Relaxed surfaces of Cs24Sb2Sn7Te23 (P1)

Miller indices refer to the conventional cell with roughly a = 17.4 Å, b = 14.4 Å, c = 10.3 Å, alpha = 90.0°, beta = 97.0°, gamma = 90.0°. A slab's termination, or an adsorbate's site, needn't be the most stable one. Unless it was free, the lattice is the bulk crystal's, which may come from another functional.

A (11-1) slab (48 Cs, 4 Sb, 14 Sn and 46 Te atoms), relaxed in r2SCAN with the first 52 atoms held:
112
Lattice="18.0382 0 0 4.9073 18.8765 0 0 0 32.237" pbc="T T F"
Te 5.114 0.065 12.352
Te 16.63 9.554 12.4
Sb 6.563 9.151 12.712
Te 18.127 18.404 12.684
Sn 9.216 5.266 12.951
Sn 18.058 5.225 13.147
Sn 20.852 14.507 13.103
Sn 11.529 14.696 13.146
Cs 8.983 0.321 13.366
Cs 2.558 9.631 13.439
Te 7.083 3.739 13.891
Te 18.579 13.224 13.862
Cs 16.743 0.695 14.233
Cs 10.219 9.964 14.217
Te 15.664 4.598 14.412
Te 9.122 14.133 14.413
Cs 3.572 2.583 14.737
Cs 15.048 11.99 14.859
Cs 12.338 2.69 14.972
Te 1.894 6.095 14.997
Cs 5.908 12.024 15.001
Te 13.407 15.615 14.976
Te 10.586 6.203 15.214
Te 22.104 15.761 15.215
Cs 6.809 7.28 16.054
Cs 18.254 16.672 16.136
Cs 10.386 17.723 16.101
Cs 16.94 8.368 16.203
Te 13.182 9.335 16.974
Te 6.565 18.752 17.049
Cs 11.354 12.831 17.169
Te 15.244 18.859 17.212
Cs 17.86 3.573 17.281
Te 3.765 9.475 17.274
Cs 8.697 3.614 17.381
Cs 20.159 13.008 17.462
Te 14.6 1.507 17.781
Te 8.049 10.953 17.867
Cs 13.481 5.603 17.995
Cs 7.003 14.9 18.034
Te 16.7 11.771 18.333
Te 5.08 2.426 18.359
Cs 3.131 5.97 18.811
Cs 14.76 15.232 18.843
Sn 12.208 0.884 19.059
Sn 5.646 10.353 19.111
Sn 14.341 10.57 19.23
Sb 2.998 0.894 19.254
Te 17.047 6.543 19.541
Te 10.588 15.961 19.57
Te 7.081 6.032 19.839
Te 18.614 15.493 19.892
Cs 12.308 14.247 8.297
Cs 10.996 5.796 8.575
Te 7.228 6.136 9.088
Cs 5.144 9.298 9.147
Te 18.449 15.634 9.201
Cs 11.792 0.141 9.313
Te 9.119 15.749 9.324
Te 15.459 6.36 9.432
Cs 2.486 0.395 9.541
Cs 14.124 9.807 9.649
Te 19.802 8.006 9.822
Te 13.347 17.446 9.834
Cs 7.33 2.465 10.242
Cs 18.954 11.821 10.236
Te 10.585 8.852 10.51
Te 21.845 18.319 10.489
Cs 15.232 2.905 10.941
Cs 8.613 12.163 11.005
Sn 17.487 7.246 11.097
Sn 10.981 16.702 11.131
Sn 8.24 7.507 11.313
Sb 19.842 16.673 11.311
Te 10.905 3.418 11.516
Te 4.436 12.881 11.606
Cs 4.253 5.721 11.768
Te 12.55 12.52 11.79
Te 1.011 2.948 11.932
Cs 15.727 15.131 11.928
Cs 6.672 16.246 12.376
Cs 13.381 7.102 12.762
Cs 10.453 8.674 19.611
Cs 21.902 18.138 19.771
Cs 7.982 0.414 20.26
Te 4.657 12.637 20.302
Te 11.195 3.061 20.428
Cs 19.543 9.974 20.523
Te 1.324 2.607 20.632
Sb 12.702 12.231 20.722
Sn 15.315 8.342 20.854
Sn 8.924 17.594 21.07
Sn 17.675 17.761 21.077
Cs 15.129 3.389 21.194
Sn 6.197 8.324 21.156
Cs 8.489 12.703 21.332
Te 13.217 6.695 21.736
Te 6.697 16.201 21.696
Cs 4.814 3.76 22.049
Cs 16.358 13.104 21.981
Te 3.857 7.54 22.398
Te 15.318 17.053 22.374
Cs 9.621 5.798 22.543
Cs 21.247 15.198 22.724
Te 8.183 9.206 22.861
Te 19.539 18.747 22.863
Te 5.362 -0.001 23.048
Cs 18.512 6.224 23.01
Cs 12.048 15.403 22.95
Te 16.567 9.409 23.107
Cs 12.746 9.811 23.701
Cs 11.429 1.348 23.93

A (11-1) slab (48 Cs, 4 Sb, 14 Sn and 46 Te atoms), relaxed in r2SCAN with the first 50 atoms held:
112
Lattice="18.0382 0 0 4.9073 18.8765 0 0 0 32.2041" pbc="T T F"
Te 4.719 12.629 12.333
Sb 12.691 12.226 12.645
Sn 15.344 8.341 12.883
Sn 8.942 17.582 13.036
Sn 6.148 8.3 13.079
Sn 17.657 17.771 13.079
Cs 15.111 3.396 13.298
Cs 8.686 12.706 13.371
Te 13.211 6.814 13.823
Te 6.669 16.299 13.795
Cs 16.347 13.038 14.15
Cs 4.832 3.77 14.166
Te 3.754 7.673 14.344
Te 15.25 17.208 14.345
Cs 9.7 5.658 14.669
Cs 21.176 15.065 14.791
Cs 18.466 5.765 14.904
Te 8.022 9.17 14.93
Cs 12.036 15.099 14.933
Te 19.535 18.69 14.908
Te 16.714 9.278 15.146
Te 10.193 18.836 15.147
Cs 11.606 1.922 16.034
Cs 12.937 10.355 15.986
Cs 1.436 0.871 16.068
Cs 5.03 11.442 16.136
Te 19.309 12.409 16.907
Te 7.786 2.95 16.982
Te 16.465 3.058 17.145
Cs 17.482 15.906 17.101
Cs 5.95 6.648 17.214
Te 9.893 12.549 17.207
Cs 14.824 6.689 17.313
Cs 8.248 16.083 17.394
Te 2.69 4.582 17.714
Te 14.176 14.028 17.799
Cs 19.608 8.678 17.928
Cs 13.131 17.975 17.967
Te 11.208 5.501 18.291
Te 4.79 14.846 18.266
Cs 9.259 9.045 18.743
Cs 20.887 18.307 18.776
Sn 18.335 3.959 18.991
Sn 11.774 13.428 19.044
Sb 9.126 3.969 19.187
Sn 20.469 13.645 19.162
Te 11.808 0.159 19.502
Te 5.137 9.617 19.474
Te 13.209 9.107 19.772
Te 6.703 18.568 19.825
Cs 17.084 8.865 8.453
Cs 11.281 12.399 9.048
Te 13.311 9.191 9.057
Cs 17.857 3.125 9.213
Te 6.602 18.681 9.154
Te 15.252 18.846 9.237
Cs 8.651 3.402 9.403
Te 3.535 9.503 9.367
Cs 20.18 13.069 9.507
Te 7.92 11.07 9.793
Te 14.541 1.756 9.855
Cs 7.026 14.885 10.143
Cs 13.362 5.461 10.203
Te 5.047 2.541 10.49
Te 16.697 11.88 10.47
Cs 3.316 6.005 10.834
Cs 14.934 15.331 10.789
Sn 12.187 0.888 11.016
Sn 5.574 10.334 11.029
Sn 14.367 10.554 11.245
Sb 3.048 0.867 11.256
Te 17.02 6.528 11.458
Te 10.555 15.952 11.547
Cs 10.346 8.734 11.671
Cs 21.692 18.101 11.683
Te 7.132 6.012 11.888
Te 18.646 15.446 11.997
Cs 7.936 0.425 12.27
Te 11.095 3.066 12.364
Te 1.301 2.557 12.625
Cs 19.526 10.216 12.662
Cs 4.994 2.092 19.439
Cs 16.57 11.696 19.487
Cs 14.107 3.482 20.248
Te 10.79 15.702 20.259
Te 17.325 6.104 20.412
Cs 7.622 13.014 20.427
Te 7.425 5.71 20.691
Sb 18.84 15.318 20.675
Sn 3.402 11.413 20.795
Sn 10.12 1.783 20.955
Sn 0.93 1.979 21.023
Cs 3.256 6.464 21.058
Sn 12.335 11.405 21.094
Cs 14.648 15.744 21.242
Te 7.874 0.354 21.669
Te 19.357 9.746 21.685
Cs 11.01 6.881 21.926
Cs 4.447 16.161 21.896
Te 16.643 1.295 22.405
Te 10.004 10.609 22.361
Cs 15.761 8.865 22.464
Cs 9.234 18.099 22.615
Te 2.925 2.913 22.767
Te 14.339 12.27 22.797
Cs 6.605 9.334 22.903
Cs 18.241 18.498 22.854
Te 11.325 3.047 23.096
Te 4.645 12.487 23.057
Cs 18.828 12.869 23.602
Cs 7.479 3.403 23.694
Cs 17.78 4.47 23.883

A (010) slab (24 Cs, 2 Sb, 7 Sn and 23 Te atoms), relaxed in r2SCAN with the first 16 atoms held:
56
Lattice="10.4948 0 0 2.0987 17.6043 0 0 0 31.7086" pbc="T T F"
Te 0.895 1.414 13.971
Te 6.339 16.191 14.028
Cs 3.747 8.855 14.446
Cs 9.911 17.565 14.685
Te 6.853 10.889 14.849
Te 11.092 6.833 14.927
Cs 3.612 3.865 15.635
Cs 3.68 13.659 15.605
Cs 8.864 3.937 16.279
Cs 9.03 13.65 16.293
Sb 1.555 10.708 16.829
Te 5.796 6.675 16.93
Cs 4.713 17.557 17.188
Cs 8.805 8.885 17.516
Te 6.17 1.447 17.767
Te 11.66 16.18 17.752
Cs 5.404 12.62 8.502
Cs 8.626 4.85 8.921
Te 0.534 1.925 9.583
Te 6.674 15.806 9.659
Cs 3.708 8.617 10.005
Cs 9.968 17.462 10.124
Te 7.307 10.082 10.446
Te 10.62 7.483 10.523
Cs 3.949 1.617 11.523
Cs 3.292 15.925 11.628
Te 3.541 12.043 11.865
Sb 10.44 3.11 12.034
Te 3.978 5.479 12.097
Sn 7.41 14.559 12.06
Te 7.648 3.258 12.263
Sn 6.285 11.846 12.319
Sn 1.26 5.878 12.428
Te 10.161 14.446 12.372
Cs 10.401 10.614 12.977
Cs 7.545 7.222 13.179
Cs 2.3 7.199 18.817
Cs 5.044 10.617 19.076
Sn 11.481 11.689 19.348
Te 4.943 14.43 19.374
Te 2.406 3.247 19.497
Sn 6.425 5.698 19.481
Te 9.186 5.521 19.708
Sn 2.166 14.443 19.711
Sn 5.184 3.067 19.757
Te 8.746 12.061 19.925
Cs 8.59 15.986 20.166
Cs 9.208 1.65 20.298
Te 5.365 7.451 21.308
Te 1.964 10.099 21.424
Cs 4.762 17.446 21.676
Cs 8.906 8.598 21.883
Te 11.965 15.779 22.083
Te 5.815 1.951 22.206
Cs 3.376 4.78 22.884
Cs 10.557 12.663 23.255

A (-111) slab (48 Cs, 4 Sb, 14 Sn and 46 Te atoms), relaxed in r2SCAN with the first 50 atoms held:
112
Lattice="17.9946 0 0 -4.8743 18.8851 0 0 0 32.322" pbc="T T F"
Te 4.568 7.953 12.443
Te 3.014 16.89 12.718
Te 14.375 7.439 12.764
Sn 11.822 3.635 13.018
Sn 0.388 13.12 13.042
Sn 3.041 3.777 13.084
Sn 9.586 13.062 13.336
Cs 7.114 17.693 13.341
Cs 0.639 8.113 13.41
Te 14.004 2.173 13.848
Te 2.534 11.645 13.917
Cs -0.585 17.981 14.183
Te 5.4 3.031 14.445
Cs 10.874 8.454 14.366
Te 11.976 12.485 14.555
Cs 17.52 1.084 14.821
Cs 8.672 1.119 14.917
Cs 6.026 10.464 14.855
Te 1.162 4.585 15.006
Cs -2.583 10.443 14.965
Te 7.695 14.152 15.019
Te 10.493 4.649 15.231
Te -0.938 14.184 15.239
Cs 2.847 15.082 16.072
Cs 14.284 5.81 16.197
Cs 4.075 6.856 16.171
Cs 10.801 16.29 16.151
Te 7.928 7.85 17.04
Te -3.431 17.261 17.033
Cs 3.14 2.039 17.26
Te -0.629 7.927 17.301
Te 5.856 17.317 17.291
Cs 12.462 2.082 17.411
Cs 9.753 11.427 17.415
Cs 0.932 11.469 17.471
Sb 12.967 9.555 17.714
Te 1.65 18.866 17.825
Cs 7.565 4.089 17.915
Cs 14.207 13.417 18.106
Te 15.924 0.86 18.372
Te 4.444 10.352 18.419
Cs -0.159 4.397 18.839
Sn 15.324 8.937 18.965
Cs 6.443 13.732 18.965
Sb 3.991 18.201 19.144
Sn 13.225 18.303 19.235
Sn 6.61 8.877 19.253
Te 4.051 5.046 19.528
Te 10.585 14.585 19.527
Te 13.942 4.532 19.898
Cs 2.198 3.408 8.233
Cs -1.081 13.702 8.37
Te 2.621 14.11 9.132
Te 14.074 4.664 9.153
Cs 15.792 7.97 9.317
Cs 4.507 17.497 9.319
Te 5.433 4.727 9.421
Te 12.087 14.247 9.443
Cs 7.088 8.151 9.515
Cs -4.395 17.751 9.656
Sb 1.114 6.585 9.761
Te 7.901 15.949 9.839
Cs 13.668 1.031 10.178
Cs 2.35 10.251 10.277
Te -0.832 16.749 10.479
Te 10.567 7.333 10.569
Cs 5.941 1.303 11.005
Sn 3.419 5.867 11.007
Cs 12.381 10.634 11.041
Sb 10.149 15.117 11.182
Sn 12.692 5.756 11.254
Sn 1.32 15.21 11.303
Te -1.297 11.523 11.476
Te 10.161 1.894 11.557
Te 1.995 1.508 11.789
Cs 5.452 13.525 11.777
Cs 16.786 4.271 11.909
Te 8.585 10.948 11.964
Te 11.092 17.399 12.41
Cs 7.8 5.29 12.483
Cs -3.636 14.81 12.649
Cs -0.759 16.528 19.618
Cs 10.621 7.295 19.803
Te 2.484 14.037 19.825
Te 9.832 1.614 20.241
Cs 1.656 8.285 20.353
Cs 8.192 17.886 20.495
Te -1.461 10.919 20.589
Te 1.779 1.068 20.773
Te 8.254 10.589 20.763
Sn 5.732 6.762 21.016
Sn 14.938 6.856 21.019
Sn 12.299 16.208 20.976
Cs 6.041 1.907 21.265
Cs 12.527 11.188 21.259
Sn 3.384 16.16 21.294
Te 7.869 5.202 21.727
Te -3.58 14.627 21.811
Cs 16.158 2.235 22.001
Cs 4.771 11.511 22.092
Te -0.738 5.955 22.393
Te 5.76 15.52 22.447
Cs -0.022 13.662 22.605
Cs 11.354 4.383 22.751
Cs 2.633 4.55 22.946
Te 13.096 7.749 22.922
Cs 9.133 13.926 22.937
Te 1.422 17.229 22.852
Te 4.334 7.846 23.122
Te 11.03 17.328 23.16
Cs -3.195 17.702 23.839
Cs -1.674 9.088 24.024

A (1-10) slab (24 Cs, 2 Sb, 7 Sn and 23 Te atoms), relaxed in r2SCAN with the first 21 atoms held:
56
Lattice="10.4948 0 0 2.0613 22.9028 0 0 0 26.7264" pbc="T T F"
Cs 4.707 19.185 12.078
Cs 11.333 21.301 12.083
Cs 3.747 7.741 12.236
Cs 10.402 9.897 12.254
Te 3.47 11.761 12.406
Te 2.38 0.299 12.462
Sn 6.216 11.422 12.569
Sn 7.196 22.861 12.599
Te 5.796 4.477 12.752
Te 6.784 15.997 12.811
Te 6.853 9.047 13.846
Te 7.808 20.456 13.859
Sn 6.408 2.107 14.065
Sn 7.408 13.596 14.067
Te 9.159 1.742 14.196
Te 10.158 13.275 14.229
Cs 3.236 15.092 14.38
Cs 9.938 17.248 14.42
Cs 2.269 3.682 14.605
Cs 8.805 5.8 14.615
Sb 1.555 7.642 15.253
Cs 4.941 21.854 8.266
Cs 3.865 10.373 8.373
Te 11.891 20.74 8.359
Te 10.807 9.227 8.49
Te 5.246 18.146 8.453
Te 4.17 6.662 8.59
Sn 2.445 18.2 8.578
Sn 1.394 6.733 8.843
Cs 8.736 19.021 9.833
Cs 7.688 7.539 10.041
Te 7.229 11.408 10.013
Cs 4.619 14.701 9.967
Te 8.232 22.898 10.045
Cs 3.518 3.206 10.052
Cs 8.728 2.815 10.583
Cs 9.701 14.238 10.562
Te 1.591 17.156 11.093
Te 0.589 5.773 11.39
Te 2.522 19.272 15.422
Cs 3.879 10.695 16.028
Cs 4.955 22.174 16.08
Cs 9.061 10.277 16.642
Te 6.361 13.533 16.611
Cs 5.94 17.425 16.598
Cs 10.049 21.757 16.594
Te 5.44 2.124 16.651
Cs 5 5.972 16.768
Sn 0.709 6.537 17.526
Te 9.452 18.282 18.033
Sb 1.763 18.408 18.035
Te 2.725 15.831 18.086
Cs 9.734 14.603 18.208
Cs 8.807 3.074 18.4
Te 8.601 6.838 18.353
Te 1.905 4.331 18.507
